Relaxed point defects in Hg2Ir2O7 (Fd-3m)

Each is one defect in a periodic cell, named by the atoms that it adds and removes. Nearby atoms may have rearranged, and its site needn't be the most stable one. Unless it was free, the lattice is the bulk crystal's, which may come from another functional.

One O vacancy (Hg16Ir16O55, net moment 0.1 μB), relaxed in r2SCAN:
87
Lattice="0 10.21 0 -10.21 0 0 0 0 10.21" pbc="T T T"
Ir -10.204 0.006 0.006
Ir -7.654 2.556 0.007
Ir -5.109 5.101 0.007
Ir -2.558 7.652 0.006
O -1.276 8.934 0.722
O -6.381 3.829 0.768
O -3.734 1.181 1.181
O -9.029 6.476 1.181
O -6.91 1.324 1.324
O -0.704 1.278 1.278
O -8.886 3.3 1.324
O -3.877 4.357 1.324
O -5.853 6.333 1.324
O -1.848 6.38 1.278
O -3.83 8.362 1.278
O -8.932 9.506 1.278
O -1.276 3.829 1.834
O -6.381 8.934 1.834
Hg -0.008 7.666 2.543
Hg -2.544 10.202 2.543
Ir -7.654 0.007 2.556
Ir -10.203 2.556 2.556
Hg -5.128 2.575 2.575
Hg -7.635 5.082 2.575
Ir -2.56 5.101 2.556
Ir -5.109 7.65 2.556
O -8.886 1.324 3.3
O -3.877 6.333 3.3
O -6.381 0.768 3.829
O -1.276 1.834 3.829
O -9.442 3.829 3.829
O -3.32 3.829 3.829
O -1.276 5.823 3.829
O -6.381 6.89 3.829
O -8.376 8.934 3.829
O -4.387 8.934 3.829
O -1.276 8.934 3.829
O -3.877 1.324 4.357
O -8.886 6.333 4.357
Ir -5.109 0.007 5.101
Hg -7.635 2.575 5.082
Ir -2.56 2.556 5.101
Ir -10.203 5.101 5.101
Hg -5.128 5.082 5.082
Ir -7.654 7.65 5.101
Hg -2.544 7.666 5.114
Hg -0.008 10.202 5.114
O -1.276 3.829 5.823
O -6.381 8.934 5.823
O -5.853 1.324 6.333
O -3.877 3.3 6.333
O -8.886 4.357 6.333
O -6.91 6.333 6.333
O -1.848 1.278 6.38
O -0.704 6.38 6.38
O -8.932 8.362 6.38
O -3.83 9.506 6.38
O -9.029 1.181 6.476
O -3.734 6.476 6.476
O -6.381 3.829 6.89
O -1.276 8.934 6.935
Ir -2.558 0.006 7.652
Hg -0.008 2.543 7.666
Ir -5.109 2.556 7.65
Ir -7.654 5.101 7.65
Hg -2.544 5.114 7.666
Ir -10.204 7.652 7.652
Hg -5.096 7.666 7.666
Hg -7.667 10.202 7.666
O -3.83 1.278 8.362
O -8.932 6.38 8.362
O -1.276 0.722 8.934
O -6.381 1.834 8.934
O -8.376 3.829 8.934
O -4.387 3.829 8.934
O -1.276 3.829 8.934
O -6.381 5.823 8.934
O -1.276 6.935 8.934
O -9.488 8.934 8.934
O -6.381 8.934 8.934
O -3.275 8.934 8.934
O -8.932 1.278 9.506
O -3.83 6.38 9.506
Hg -2.544 2.543 10.202
Hg -0.008 5.114 10.202
Hg -7.667 7.666 10.202
Hg -5.096 10.202 10.202
